Relaxed surfaces of C12Na5B2H8In (P3m1)

Miller indices refer to the conventional cell with roughly a = 4.3 Å, c = 39.5 Å. A slab's termination, or an adsorbate's site, needn't be the most stable one. Unless it was free, the lattice is the bulk crystal's, which may come from another functional.

A (0001) slab (4 B, 24 C, 16 H, 2 In and 10 Na atoms), relaxed in r2SCAN+rVV10 with the first 43 atoms held:
56
Lattice="4.3038 0 0 -2.1519 3.7272 0 0 0 50.9881" pbc="T T F"
H 0 0 12.398
Na 2.152 1.242 12.727
C 1.434 0 14.986
C 2.87 0 14.986
C -0.717 1.242 14.986
C 0.717 1.242 14.986
C -1.435 2.485 14.986
C 1.435 2.485 14.986
Na 0 2.485 17.221
H 0.992 0.573 18.286
H 3.312 0.573 18.286
H 2.152 2.582 18.286
B 0 0 18.706
H 0 0 19.927
Na 2.152 1.242 20.261
H 0 2.485 20.597
B 0 2.485 21.818
H -0.992 1.912 22.237
H 0.992 1.912 22.237
H 0 3.63 22.237
Na 0 0 23.298
C 1.435 0 25.535
C 2.869 0 25.535
C -0.718 1.242 25.535
C 0.718 1.242 25.535
C -1.435 2.485 25.535
C 1.435 2.485 25.535
Na 0 2.485 27.779
H 0.99 0.572 28.843
H 3.313 0.572 28.843
H 2.152 2.584 28.843
B 0 0 29.272
H 0 0 30.495
Na 2.152 1.242 30.832
C 1.434 0 33.105
C 2.869 0 33.105
C -0.717 1.242 33.105
C 0.717 1.242 33.105
C -1.435 2.485 33.105
C 1.435 2.485 33.105
Na 0 0 35.58
In 0 2.485 37.575
In 2.152 1.242 39.16
C 1.434 0 7.392
C 2.869 0 7.392
C -0.717 1.242 7.392
C 0.717 1.242 7.392
C -1.435 2.485 7.392
C 1.435 2.485 7.392
Na 0 2.485 9.657
H 0.989 0.571 10.745
H 3.314 0.571 10.745
H 2.152 2.585 10.745
B 0 0 11.175
Na 0 0 41.061
Na 2.152 1.242 43.663

A (0001) slab (4 B, 24 C, 16 H, 2 In and 10 Na atoms), relaxed in r2SCAN+rVV10 with the first 44 atoms held:
56
Lattice="4.3038 0 0 -2.1519 3.7272 0 0 0 50.9639" pbc="T T F"
Na 0 0 12.858
Na 2.152 1.242 15.408
C 1.434 0 17.858
C 2.87 0 17.858
C -0.717 1.242 17.858
C 0.717 1.242 17.858
C -1.435 2.485 17.858
C 1.435 2.485 17.858
Na 0 2.485 20.114
H 0.99 0.572 21.194
H 3.314 0.572 21.194
H 2.152 2.584 21.194
B 0 0 21.623
H 0 0 22.847
Na 2.152 1.242 23.176
C 1.434 0 25.435
C 2.87 0 25.435
C -0.717 1.242 25.435
C 0.717 1.242 25.435
C -1.435 2.485 25.435
C 1.435 2.485 25.435
Na 0 2.485 27.67
H 0.992 0.573 28.735
H 3.312 0.573 28.735
H 2.152 2.582 28.735
B 0 0 29.154
H 0 0 30.375
Na 2.152 1.242 30.709
H 0 2.485 31.045
B 0 2.485 32.266
H -0.992 1.912 32.686
H 0.992 1.912 32.686
H 0 3.63 32.686
Na 0 0 33.747
C 1.435 0 35.984
C 2.869 0 35.984
C -0.718 1.242 35.984
C 0.718 1.242 35.984
C -1.435 2.485 35.984
C 1.435 2.485 35.984
Na 0 2.485 38.227
H 0.99 0.572 39.292
H 3.313 0.572 39.292
H 2.152 2.584 39.292
Na 0 0 7.394
In 0 2.485 9.364
In 2.152 1.242 10.97
B 0 0 39.72
H 0 0 40.943
Na 2.152 1.242 41.286
C 1.434 0 43.567
C 2.869 0 43.567
C -0.717 1.242 43.567
C 0.717 1.242 43.567
C -1.435 2.485 43.567
C 1.435 2.485 43.567

A (10-11) slab (20 B, 120 C, 80 H, 10 In and 50 Na atoms), relaxed in r2SCAN+rVV10 with the first 86 atoms held:
280
Lattice="4.3038 0 0 2.1519 38.7975 0 0 0 36.6041" pbc="T T F"
C 0.718 6.196 15.562
C 3.586 6.196 15.562
Na 4.304 22.088 15.848
B 2.152 9.898 15.92
H 2.152 11.113 16.037
C 1.435 24.35 16.067
C 2.869 24.35 16.067
C 3.587 37.333 16.071
C 5.021 37.333 16.071
Na 4.304 0.781 16.288
H 2.152 1.864 16.293
H 1.162 20.043 16.325
H 3.142 20.043 16.325
H 4.304 13.404 16.356
Na 2.152 14.469 16.361
C 3.587 16.696 16.576
C 5.021 16.696 16.576
In 4.304 30.377 16.648
C 1.435 6.077 16.799
C 2.869 6.077 16.799
B 2.152 20.416 16.935
Na 4.304 8.301 17.014
H 2.152 9.37 17.02
H 2.152 21.633 17.053
Na 4.304 34.775 17.073
H 4.304 11.661 17.338
C 3.586 24.231 17.303
C 5.021 24.231 17.303
C 2.869 37.213 17.309
C 5.738 37.213 17.309
B 4.304 12.876 17.456
Na 2.152 26.694 17.541
Na 2.152 3.709 17.819
C 1.435 16.577 17.813
C 2.869 16.577 17.813
C 0.717 5.957 18.037
C 3.587 5.957 18.037
Na 4.304 18.81 18.028
H 2.152 19.879 18.032
H 0.992 13.239 18.066
H 3.312 13.239 18.066
Na 2.152 32.117 18.064
H 0.99 1.671 18.296
H 3.314 1.671 18.296
Na 2.152 11.207 18.543
C 1.435 24.112 18.54
C 2.869 24.112 18.54
C 3.586 37.094 18.545
C 5.021 37.094 18.545
B 4.304 2.044 18.906
H 4.304 3.262 19.024
H 0.992 9.177 19.019
H 3.312 9.177 19.019
C 3.586 16.457 19.049
C 5.021 16.457 19.049
In 4.304 28.56 18.969
C 1.434 5.838 19.272
C 2.87 5.838 19.272
B 4.304 9.54 19.63
Na 2.152 21.73 19.558
H 4.304 10.755 19.747
C 3.587 23.992 19.777
C 5.021 23.992 19.777
C 2.869 36.975 19.781
C 5.739 36.975 19.781
Na 2.152 0.423 19.998
H 4.304 1.506 20.003
H 3.313 19.685 20.035
H 5.294 19.685 20.035
H 2.152 13.046 20.065
Na 4.304 14.111 20.071
C 1.435 16.338 20.286
C 2.869 16.338 20.286
In 2.152 30.019 20.358
C 0.717 5.719 20.509
C 3.587 5.719 20.509
B 4.304 20.057 20.645
Na 2.152 7.943 20.724
H 4.304 9.012 20.73
H 4.304 21.275 20.762
Na 2.152 34.417 20.783
H 2.152 11.303 21.048
C 1.434 23.873 21.013
C 2.869 23.873 21.013
C 3.587 36.855 21.018
C 5.021 36.855 21.018
H 1.882 9.643 7.134
Na 4.308 8.071 7.904
H 1.309 22.722 7.9
H 1.998 11.445 8.012
B 2.015 10.232 8.196
Na 4.329 24.899 8.177
C 3.644 27.556 8.158
C 4.965 27.556 8.158
H 3.254 22.779 8.263
Na 2.153 29.648 8.315
Na 4.376 20.693 8.545
Na 2.196 16.554 8.618
H 3.063 9.903 8.727
H 4.437 15.387 8.657
H 3.234 13.812 8.808
B 2.148 22.838 8.785
H 1.114 9.913 8.958
C 2.867 26.932 9.185
C 5.742 26.935 9.186
Na 4.211 11.82 9.252
C 1.476 6.731 9.424
C 2.826 6.737 9.425
B 3.944 14.58 9.441
C 3.638 18.507 9.435
C 4.978 18.488 9.429
H 2.02 23.914 9.355
H 2.035 21.913 9.59
H 4.843 13.99 10.032
Na 2.153 34.95 9.966
In 4.305 31.789 10.114
Na 2.172 4.314 10.187
H 3.23 15.171 10.243
C 3.587 26.375 10.289
C 5.021 26.377 10.29
H 3.397 2.227 10.402
H 1.052 2.282 10.621
C 0.717 6.548 10.632
C 3.585 6.551 10.632
C 1.437 18.131 10.584
C 2.874 18.144 10.588
Na 2.091 9.02 10.879
H 4.262 9.533 10.999
B 4.294 2.453 11.202
C 3.631 36.579 11.226
C 4.977 36.578 11.226
H 3.348 11.286 11.266
C 1.437 25.83 11.398
C 2.867 25.828 11.398
Na 2.167 0.316 11.475
H 4.223 3.621 11.587
C 3.589 17.734 11.748
C 5.023 17.727 11.746
B 4.073 10.449 11.791
Na 2.119 22.993 11.794
C 1.434 6.443 11.869
C 2.869 6.444 11.868
H 0.838 10.942 12.107
In 2.153 32.079 12.078
H 4.216 1.689 12.161
Na 4.293 14.846 12.278
H 5.254 20.91 12.336
H 3.294 20.976 12.383
C 2.869 36.963 12.387
C 5.739 36.962 12.387
H 2.132 13.902 12.506
C 3.588 25.332 12.518
C 5.02 25.333 12.518
H 3.477 9.99 12.755
C 1.436 17.356 12.933
C 2.872 17.359 12.933
Na 4.305 34.416 12.865
B 4.3 21.253 13.013
C 0.716 6.364 13.108
C 3.587 6.363 13.108
H 4.343 22.441 13.288
Na 4.304 29.968 13.252
C 3.588 37.198 13.605
C 5.02 37.197 13.605
H 2.259 12.31 13.679
B 2.16 13.524 13.673
C 1.439 24.922 13.681
C 2.865 24.921 13.68
Na 4.299 3.874 13.943
Na 2.146 19.61 13.935
C 3.591 17.109 14.141
C 5.019 17.107 14.141
H 4.301 20.591 14.061
H 1.13 13.865 14.242
H 3.114 14.032 14.247
C 1.438 6.285 14.331
C 2.866 6.285 14.33
Na 4.374 11.425 14.424
H 1.177 1.965 14.563
H 3.135 1.97 14.571
C 2.864 37.318 14.84
C 5.744 37.318 14.84
C 3.592 24.6 14.862
C 5.016 24.6 14.862
In 2.152 31.911 15.04
B 2.153 2.364 15.174
H 2.15 3.587 15.272
H 1.177 9.514 15.296
H 3.144 9.529 15.317
C 1.441 16.896 15.359
C 2.865 16.898 15.359
B 2.152 12.521 21.176
C 3.591 16.225 21.524
C 5.017 16.225 21.524
Na 4.304 3.135 21.68
C 1.439 5.544 21.736
C 2.864 5.544 21.736
H 1.159 12.877 21.793
H 3.144 12.877 21.793
H 4.304 19.552 21.758
Na 4.304 31.631 21.794
Na 2.152 18.549 21.885
Na 4.304 27.282 21.857
H 1.164 0.974 22.138
H 3.139 0.974 22.138
C 2.863 36.766 22.248
C 5.744 36.766 22.248
Na 4.304 10.738 22.336
C 3.587 23.837 22.252
C 5.021 23.837 22.252
H 2.152 2.707 22.357
B 2.152 1.511 22.621
H 1.148 8.571 22.798
H 3.156 8.571 22.798
C 1.439 16.099 22.751
C 2.865 16.099 22.751
C 0.715 5.312 22.947
C 3.589 5.312 22.947
In 2.152 29.513 23.337
B 2.152 8.956 23.376
H 2.152 10.178 23.458
C 1.435 23.854 23.489
C 2.869 23.854 23.489
C 3.591 36.617 23.481
C 5.016 36.617 23.481
H 2.152 1.388 23.841
H 4.304 12.529 23.86
Na 2.152 13.615 24.032
C 3.592 15.981 23.99
C 5.015 15.981 23.99
H 1.16 19.322 23.969
H 3.143 19.322 23.969
Na 4.304 0.16 24.11
C 1.435 4.95 24.139
C 2.869 4.95 24.139
Na 4.304 21.587 24.083
Na 4.304 34.027 24.097
H 2.152 8.478 24.508
B 2.152 19.703 24.577
H 2.152 20.921 24.659
C 3.638 23.977 24.689
C 4.97 23.977 24.689
C 2.865 36.346 24.687
C 5.742 36.346 24.687
H 4.304 10.77 24.813
Na 4.304 7.197 24.85
B 4.304 11.987 24.965
In 4.304 27.974 25.001
In 4.304 31.099 25.01
C 1.445 15.879 25.229
C 2.859 15.879 25.229
C 0.714 4.484 25.281
C 3.589 4.484 25.281
H 0.975 12.343 25.597
H 3.329 12.343 25.597
H 2.152 19.233 25.708
Na 4.304 18.176 25.774
Na 2.152 25.617 25.91
C 3.59 35.918 25.86
C 5.017 35.918 25.86
Na 2.152 10.398 25.989
C 1.494 3.927 26.33
C 2.81 3.927 26.33
C 3.658 15.825 26.407
C 4.949 15.825 26.407
In 2.152 29.446 26.557
Na 2.152 32.767 26.948
C 2.871 35.373 26.977
C 5.736 35.373 26.977
H 0.976 0.214 27.306
H 3.327 0.214 27.306
Na 2.152 2.199 27.922
B 4.304 0.239 28.042
C 3.622 34.74 28.034
C 4.985 34.74 28.034
Na 4.304 37.246 28.217
H 4.304 1.258 28.722
Na 4.304 30.178 28.709
H 2.152 38.058 28.788
Na 2.152 33.844 29.842
